Relaxed surfaces of Al4GeO8 (C2/m)

Miller indices refer to the conventional cell with roughly a = 11.9 Å, b = 2.9 Å, c = 9.2 Å, beta = 124.5°. A slab's termination, or an adsorbate's site, needn't be the most stable one. Unless it was free, the lattice is the bulk crystal's, which may come from another functional.

A (20-1) slab (8 Al, 2 Ge and 16 O atoms), relaxed in r2SCAN:
26
Lattice="2.9109 0 0 1.4555 7.5557 0 0 0 25.8901" pbc="T T F"
O 2.911 3.265 6.95
Al 1.455 3.067 7.739
O 1.455 1.537 8.762
O 1.455 4.404 9.069
O 1.455 6.799 9.144
Al 2.911 5.65 9.259
Ge 2.911 1.006 9.838
O 2.911 2.678 10.675
Al 1.455 3.755 10.933
O 1.455 0.438 11.011
O 2.911 5.178 11.072
Al 2.911 6.64 12.128
O 1.455 3.574 12.806
O 1.455 6.591 13.084
Al 2.911 3.525 13.762
O 2.911 4.987 14.818
O 2.911 2.171 14.879
Al 1.455 6.41 14.957
O 2.911 7.487 15.215
Ge 1.455 1.603 16.052
Al 2.911 4.515 16.631
O 1.455 3.366 16.746
O 1.455 5.761 16.821
O 2.911 1.072 17.128
Al 1.455 7.098 18.151
O 2.911 6.9 18.94

A (20-1) slab with H2O added as an adsorbate (16 Al, 4 Ge, 2 H and 33 O atoms), relaxed in r2SCAN with the first 38 atoms held:
55
Lattice="5.8218 0 0 1.4555 7.5557 0 0 0 25.8901" pbc="T T F"
O 2.911 3.265 5.7
O 5.822 3.265 5.7
Al 1.455 3.067 6.489
Al 4.366 3.067 6.489
O 1.455 1.537 7.512
O 4.366 1.537 7.512
O 1.455 4.404 7.819
O 4.366 4.404 7.819
O 1.455 6.799 7.894
O 4.366 6.799 7.894
Al 2.911 5.65 8.009
Al 5.822 5.65 8.009
Ge 2.911 1.006 8.588
Ge 5.822 1.006 8.588
O 2.911 2.678 9.425
O 5.822 2.678 9.425
Al 1.455 3.755 9.683
Al 4.366 3.755 9.683
O 1.455 0.438 9.761
O 4.366 0.438 9.761
O 2.911 5.178 9.822
O 5.822 5.178 9.822
Al 2.911 6.64 10.878
Al 5.822 6.64 10.878
O 1.455 3.574 11.556
O 4.366 3.574 11.556
O 1.455 6.591 11.834
O 4.366 6.591 11.834
Al 2.911 3.525 12.512
Al 5.822 3.525 12.512
O 2.911 2.171 13.629
O 5.822 2.171 13.629
O 2.911 4.987 13.568
O 5.822 4.987 13.568
Al 1.455 6.41 13.707
Al 4.366 6.41 13.707
O 2.911 7.487 13.965
O 5.822 7.487 13.965
Ge 1.453 1.617 14.77
Ge 4.369 1.617 14.773
Al 5.825 4.51 15.347
O 1.428 3.357 15.438
O 4.392 3.355 15.473
Al 2.906 4.491 15.549
O 1.433 5.782 15.585
O 4.393 5.786 15.577
O 2.906 1.102 15.881
O 5.826 1.083 15.876
Al 1.433 7.129 16.861
Al 4.388 7.134 16.851
O 2.849 4.446 17.474
O 2.914 6.914 17.687
O 5.818 6.984 17.719
H 2.924 5.412 17.836
H 3.39 3.821 17.964

A (20-1) slab with NH3 added as an adsorbate (16 Al, 4 Ge, 3 H, 1 N and 32 O atoms), relaxed in r2SCAN with the first 38 atoms held:
56
Lattice="5.8218 0 0 1.4555 7.5557 0 0 0 25.8901" pbc="T T F"
O 2.911 3.265 5.7
O 5.822 3.265 5.7
Al 1.455 3.067 6.489
Al 4.366 3.067 6.489
O 1.455 1.537 7.512
O 4.366 1.537 7.512
O 1.455 4.404 7.819
O 4.366 4.404 7.819
O 1.455 6.799 7.894
O 4.366 6.799 7.894
Al 2.911 5.65 8.009
Al 5.822 5.65 8.009
Ge 2.911 1.006 8.588
Ge 5.822 1.006 8.588
O 2.911 2.678 9.425
O 5.822 2.678 9.425
Al 1.455 3.755 9.683
Al 4.366 3.755 9.683
O 1.455 0.438 9.761
O 4.366 0.438 9.761
O 2.911 5.178 9.822
O 5.822 5.178 9.822
Al 2.911 6.64 10.878
Al 5.822 6.64 10.878
O 1.455 3.574 11.556
O 4.366 3.574 11.556
O 1.455 6.591 11.834
O 4.366 6.591 11.834
Al 2.911 3.525 12.512
Al 5.822 3.525 12.512
O 2.911 2.171 13.629
O 5.822 2.171 13.629
O 2.911 4.987 13.568
O 5.822 4.987 13.568
Al 1.455 6.41 13.707
Al 4.366 6.41 13.707
O 2.911 7.487 13.965
O 5.822 7.487 13.965
Ge 1.453 1.614 14.773
Ge 4.369 1.618 14.771
Al 5.821 4.518 15.338
O 1.422 3.356 15.455
O 4.399 3.359 15.455
Al 2.909 4.495 15.568
O 1.435 5.779 15.596
O 4.387 5.782 15.596
O 2.915 1.106 15.88
O 5.818 1.087 15.871
Al 1.442 7.137 16.87
Al 4.379 7.141 16.869
N 2.911 4.262 17.595
O 2.911 7.017 17.702
O 5.821 6.958 17.719
H 2.097 3.742 17.908
H 3.715 3.725 17.901
H 2.919 5.18 18.064
